Relaxed crystal structures

CsCrV2O7 (P2/c), relaxed in HSE06:
{"group": "P2/c", "cell": {"a": 8.937, "b": 4.88, "c": 6.87, "beta": 100.2}, "sites": [["Cs", "2e", 0, 0.3774, 0.25], ["Cr", "2b", 0.5, 0.5, 0], ["V", "4g", 0.3424, 0.0047, 0.1265], ["O", "2f", 0.5, 0.7147, 0.25], ["O", "4g", 0.1776, 0.1179, 0.6268], ["O", "4g", 0.3108, 0.318, 0.0267], ["O", "4g", 0.3964, 0.1589, 0.3908]]}
